Relaxed structures: Fm-3m LaMg3(110) on I4/mcm Ta5Ge3(110)

2 cells of LaMg3(110) on 2 of Ta5Ge3(110), with [1-10] along [001]; the film is strained by −2.6% and −4.6% in the plane and +2.3% along its normal. The learned potential PET-MAD placed the film on the substrate, for up to three pairs of terminations. DFT then relaxed up to 6 Å on each side of the interface, with the rest of the substrate held and the rest of the film rigid, and the same atoms of each slab alone.

The interface (24 Ge, 10 La, 30 Mg and 40 Ta atoms), relaxed in r2SCAN+rVV10:
104
Lattice="5.142 0 0 0 14.2526 0 0 0 40.32" pbc="T T F"
Ge 1.289 0 7.022
Ge 3.861 0.001 7.023
Ge 1.29 7.127 7.023
Ge 3.86 7.126 7.022
Ta 0.005 2.115 8.128
Ta 0.006 5.01 8.131
Ta 2.576 9.242 8.128
Ta 2.578 12.136 8.131
Ge 2.578 3.561 8.15
Ge 0.007 10.687 8.15
Ta 2.574 1.079 9.207
Ta 2.577 6.042 9.205
Ta 0.003 8.205 9.207
Ta 0.006 13.169 9.205
Ge 5.135 1.186 10.602
Ta 1.29 3.561 10.601
Ta 3.849 3.564 10.602
Ge 5.138 5.941 10.605
Ge 2.564 8.312 10.602
Ta 1.278 10.69 10.602
Ta 3.861 10.687 10.601
Ge 2.567 13.068 10.605
Ta 2.57 1.058 12.055
Ta 2.572 6.069 12.055
Ta 5.141 8.185 12.055
Ta 0.001 13.195 12.055
Ge 2.571 3.563 12.982
Ge 0 10.69 12.982
Ta 0 2.123 13.112
Ta 0 5.003 13.112
Ta 2.571 9.249 13.112
Ta 2.571 12.13 13.112
Ge 1.286 0 14.17
Ge 3.857 0 14.17
Ge 1.286 7.126 14.17
Ge 3.857 7.126 14.17
Ta 2.598 2.119 15.218
Ta 2.591 5.015 15.23
Ta 5.114 9.245 15.218
Ta 5.122 12.141 15.23
Ge 0.028 3.566 15.35
Ge 2.541 10.692 15.35
Ta 0.035 1.065 16.311
Ta 0.039 6.07 16.314
Ta 2.535 8.191 16.311
Ta 2.532 13.196 16.314
Ge 2.633 1.192 17.708
Ta 1.368 3.573 17.694
Ta 3.945 3.568 17.749
Ge 2.655 5.939 17.733
Ge 5.078 8.318 17.708
Ta 1.202 10.699 17.694
Ta 3.766 10.694 17.748
Ge 5.057 13.065 17.732
Ta 0.166 1.007 19.222
Ta 2.404 8.135 19.22
Ta 0.095 6.185 19.289
Ta 2.475 13.31 19.285
Ta 2.889 2.164 20.111
Ta 2.74 4.964 20.142
Ta 4.822 9.289 20.112
Ta 4.972 12.091 20.141
Ge 0.208 3.615 20.168
Ge 2.361 10.741 20.168
Mg 3.944 6.993 21.907
Mg 3.761 14.117 21.906
La 1.091 1.701 22.485
La 1.472 8.829 22.485
Mg 3.701 3.604 22.592
Mg 1.154 5.34 22.605
Mg 4.005 10.732 22.591
Mg 1.408 12.466 22.609
La 3.807 5.483 25.128
La 3.894 12.609 25.129
Mg 3.839 1.866 25.209
Mg 1.222 3.592 25.161
Mg 3.862 8.992 25.208
Mg 1.336 10.718 25.162
Mg 1.319 0.131 25.274
Mg 1.24 7.258 25.273
Mg 3.851 0.066 27.88
La 1.28 1.892 27.88
Mg 3.851 3.719 27.88
Mg 1.28 5.455 27.881
Mg 3.851 7.193 27.88
La 1.28 9.019 27.88
Mg 3.851 10.845 27.88
Mg 1.28 12.581 27.881
Mg 1.28 0.182 30.511
Mg 1.28 3.602 30.511
Mg 1.28 7.309 30.511
Mg 1.28 10.729 30.511
Mg 3.849 1.889 30.59
La 3.851 5.458 30.603
Mg 3.849 9.015 30.59
La 3.851 12.584 30.603
Mg 1.274 5.453 32.975
Mg 1.274 12.579 32.975
La 1.271 1.889 33.213
La 1.271 9.015 33.213
Mg 3.843 3.797 33.352
Mg 3.842 7.111 33.355
Mg 3.843 10.923 33.352
Mg 3.842 14.237 33.355

The strained slab of Fm-3m LaMg3(110) alone (10 La and 30 Mg atoms), relaxed in r2SCAN+rVV10:
40
Lattice="5.142 0 0 0 14.2526 0 0 0 24" pbc="T T F"
Mg 3.842 0.082 6.412
Mg 3.842 3.886 6.412
Mg 3.842 7.207 6.409
Mg 3.842 11.013 6.409
La 1.271 1.984 6.65
La 1.271 9.11 6.651
Mg 1.272 5.547 6.875
Mg 1.271 12.673 6.874
Mg 3.844 1.984 9.295
La 3.844 5.547 9.266
Mg 3.844 9.11 9.295
La 3.843 12.673 9.266
Mg 1.272 0.243 9.366
Mg 1.273 3.725 9.366
Mg 1.273 7.37 9.367
Mg 1.272 10.851 9.366
Mg 3.845 0.158 12.018
La 1.274 1.984 12.017
Mg 3.845 3.811 12.017
Mg 1.274 5.546 12.018
Mg 3.845 7.285 12.018
La 1.274 9.111 12.017
Mg 3.845 10.937 12.017
Mg 1.274 12.673 12.018
Mg 1.273 0.274 14.648
Mg 1.274 3.694 14.648
Mg 1.273 7.401 14.648
Mg 1.274 10.821 14.648
Mg 3.843 1.981 14.727
La 3.845 5.55 14.74
Mg 3.843 9.107 14.727
La 3.845 12.676 14.74
Mg 1.268 5.545 17.112
Mg 1.268 12.671 17.112
La 1.265 1.981 17.35
La 1.265 9.107 17.35
Mg 3.836 0.077 17.492
Mg 3.837 3.888 17.489
Mg 3.836 7.203 17.492
Mg 3.837 11.015 17.489

The interface (24 Ge, 10 La, 30 Mg and 40 Ta atoms), relaxed in r2SCAN+rVV10:
104
Lattice="5.142 0 0 0 14.2526 0 0 0 40.32" pbc="T T F"
Ge 3.856 7.122 6.775
Ge 1.285 14.249 6.775
Ta 0.009 2.112 7.798
Ge 2.581 3.562 7.753
Ta 0.001 5.012 7.803
Ta 2.58 9.238 7.798
Ge 0.01 10.688 7.753
Ta 2.572 12.139 7.803
Ta 2.672 1.049 8.799
Ta 2.482 6.075 8.797
Ta 0.101 8.175 8.799
Ta 5.053 13.202 8.797
Ge 0.025 1.183 10.243
Ta 1.29 3.572 10.198
Ta 3.855 3.551 10.205
Ge 5.112 5.943 10.244
Ge 2.596 8.31 10.243
Ta 1.284 10.678 10.205
Ta 3.861 10.698 10.198
Ge 2.541 13.07 10.244
Ta 2.575 1.065 11.658
Ta 2.568 6.062 11.659
Ta 0.004 8.191 11.658
Ta 5.139 13.188 11.659
Ge 2.571 3.563 12.596
Ge 0 10.69 12.596
Ta 0 2.123 12.727
Ta 0 5.003 12.727
Ta 2.571 9.249 12.727
Ta 2.571 12.13 12.727
Ge 1.286 0 13.785
Ge 3.857 0 13.785
Ge 1.286 7.126 13.785
Ge 3.857 7.126 13.785
Ta 2.571 2.123 14.843
Ta 2.571 5.003 14.843
Ta 0 9.249 14.843
Ta 0 12.13 14.843
Ge 0 3.563 14.973
Ge 2.571 10.69 14.973
Ta 0.003 1.061 15.925
Ta 5.128 6.064 15.914
Ta 2.586 8.184 15.918
Ta 2.572 13.198 15.92
Ta 3.849 3.581 17.35
Ge 2.522 5.925 17.348
Ge 0.059 8.317 17.316
Ta 3.878 10.669 17.322
Ge 2.601 1.2 17.361
Ta 1.27 3.552 17.361
Ta 1.311 10.705 17.359
Ge 5.098 13.056 17.355
Ta 0.056 1.029 18.827
Ta 5.096 6.124 18.817
Ta 2.778 8.157 18.776
Ta 2.417 13.223 18.788
Ta 0.236 9.286 19.739
Ta 2.449 2.182 19.816
Ge 5.099 3.569 19.823
Ta 2.684 4.991 19.798
Ge 2.649 10.723 19.798
Ta 5.106 12.096 19.812
Ge 1.365 7.065 20.795
Ge 3.773 14.241 20.763
Mg 1.252 14.182 21.683
La 3.599 8.793 22.051
Mg 1.303 4.162 22.283
Mg 1.115 10.956 22.375
La 3.933 2.137 22.718
Mg 3.795 5.525 22.93
Mg 3.796 12.642 22.872
Mg 1.075 7.482 23.313
Mg 3.776 10.67 25.16
Mg 3.703 7.443 25.298
La 1.243 12.68 25.301
Mg 1.196 1.965 25.39
Mg 3.802 0.259 25.453
Mg 3.713 3.691 25.507
La 1.134 5.439 25.514
Mg 1.182 9.168 25.63
Mg 1.165 0.148 28.113
La 3.736 1.974 28.112
Mg 1.165 3.8 28.112
Mg 3.736 5.536 28.113
Mg 1.165 7.274 28.113
La 3.736 9.1 28.112
Mg 1.165 10.927 28.112
Mg 3.736 12.663 28.113
Mg 3.736 0.264 30.743
Mg 3.736 3.684 30.743
Mg 3.736 7.39 30.743
Mg 3.736 10.81 30.743
Mg 1.163 1.971 30.822
La 1.165 5.54 30.835
Mg 1.163 9.097 30.822
La 1.165 12.666 30.835
Mg 3.73 5.534 33.207
Mg 3.73 12.661 33.207
La 3.727 1.971 33.445
La 3.727 9.097 33.445
Mg 1.156 0.067 33.587
Mg 1.157 3.878 33.584
Mg 1.156 7.193 33.587
Mg 1.157 11.005 33.584

The interface (24 Ge, 10 La, 30 Mg and 40 Ta atoms), relaxed in r2SCAN+rVV10:
104
Lattice="5.142 0 0 0 14.2526 0 0 0 40.32" pbc="T T F"
Ge 2.578 3.557 7.11
Ge 0.007 10.683 7.11
Ta 5.141 2.169 7.269
Ta 0.001 4.955 7.273
Ta 2.57 9.296 7.269
Ta 2.572 12.082 7.273
Ta 2.571 1.031 8.182
Ta 2.575 6.093 8.182
Ta 0 8.158 8.182
Ta 0.004 13.22 8.182
Ta 1.287 3.562 9.581
Ta 3.852 3.564 9.585
Ta 1.281 10.69 9.585
Ta 3.858 10.688 9.581
Ge 5.135 1.177 9.655
Ge 5.137 5.951 9.656
Ge 2.564 8.303 9.655
Ge 2.567 13.077 9.656
Ta 2.569 1.071 11.047
Ta 2.571 6.059 11.046
Ta 5.14 8.198 11.047
Ta 0 13.186 11.046
Ge 2.566 3.566 11.986
Ge 5.137 10.693 11.986
Ta 0 2.123 12.126
Ta 0 5.003 12.126
Ta 2.571 9.249 12.126
Ta 2.571 12.13 12.126
Ge 1.286 0 13.184
Ge 3.857 0 13.184
Ge 1.286 7.126 13.184
Ge 3.857 7.126 13.184
Ta 2.571 2.123 14.242
Ta 2.571 5.003 14.242
Ta 0 9.249 14.242
Ta 0 12.13 14.242
Ge 0 3.563 14.372
Ge 2.571 10.69 14.372
Ta 0.001 1.069 15.303
Ta 0 6.068 15.324
Ta 2.571 8.178 15.318
Ta 2.571 13.198 15.295
Ge 2.572 1.212 16.745
Ta 1.283 3.573 16.745
Ta 3.859 3.572 16.746
Ta 1.286 10.68 16.729
Ta 3.857 10.68 16.728
Ge 0 13.069 16.701
Ge 2.571 5.939 16.803
Ge 0 8.312 16.792
Ta 2.571 13.232 18.128
Ta 0.001 1.01 18.187
Ta 0 6.055 18.2
Ta 2.571 8.192 18.23
Ta 0 12.124 19.101
Ta 2.571 2.11 19.232
Ge 0.001 3.495 19.157
Ge 2.571 10.771 19.157
Ta 2.571 4.965 19.342
Ta 0.001 9.321 19.282
Ge 1.265 7.15 20.334
Ge 3.878 7.15 20.334
Ge 1.28 14.168 20.328
Ge 3.863 14.168 20.328
Mg 2.572 9.52 21.506
La 0.001 4.782 21.866
Mg 2.572 2.907 22.265
La 0.001 11.905 22.283
Mg 0.001 1.255 22.555
Mg 2.572 6.465 22.625
Mg 0.001 8.389 22.566
Mg 2.572 13.927 22.674
Mg 0.004 3.239 24.943
Mg 0.004 6.534 24.972
La 2.574 8.526 25.07
Mg 0.004 13.733 25.065
La 2.575 1.376 25.24
Mg 2.575 4.868 25.171
Mg 0.003 10.32 25.176
Mg 2.575 12.031 25.153
Mg 0.003 1.347 27.802
Mg 2.574 3.085 27.801
La 0.004 4.911 27.801
Mg 2.574 6.738 27.801
Mg 0.003 8.473 27.802
Mg 2.574 10.212 27.801
La 0.004 12.038 27.801
Mg 2.575 13.864 27.801
Mg 0.003 3.201 30.432
Mg 0.004 6.621 30.432
Mg 0.003 10.328 30.432
Mg 0.004 13.748 30.432
La 2.574 1.35 30.524
Mg 2.573 4.908 30.511
La 2.574 8.477 30.524
Mg 2.573 12.034 30.511
Mg 5.14 1.345 32.896
Mg 5.14 8.472 32.896
La 5.137 4.908 33.134
La 5.137 12.034 33.134
Mg 2.565 3.004 33.276
Mg 2.567 6.816 33.273
Mg 2.565 10.13 33.276
Mg 2.567 13.942 33.273
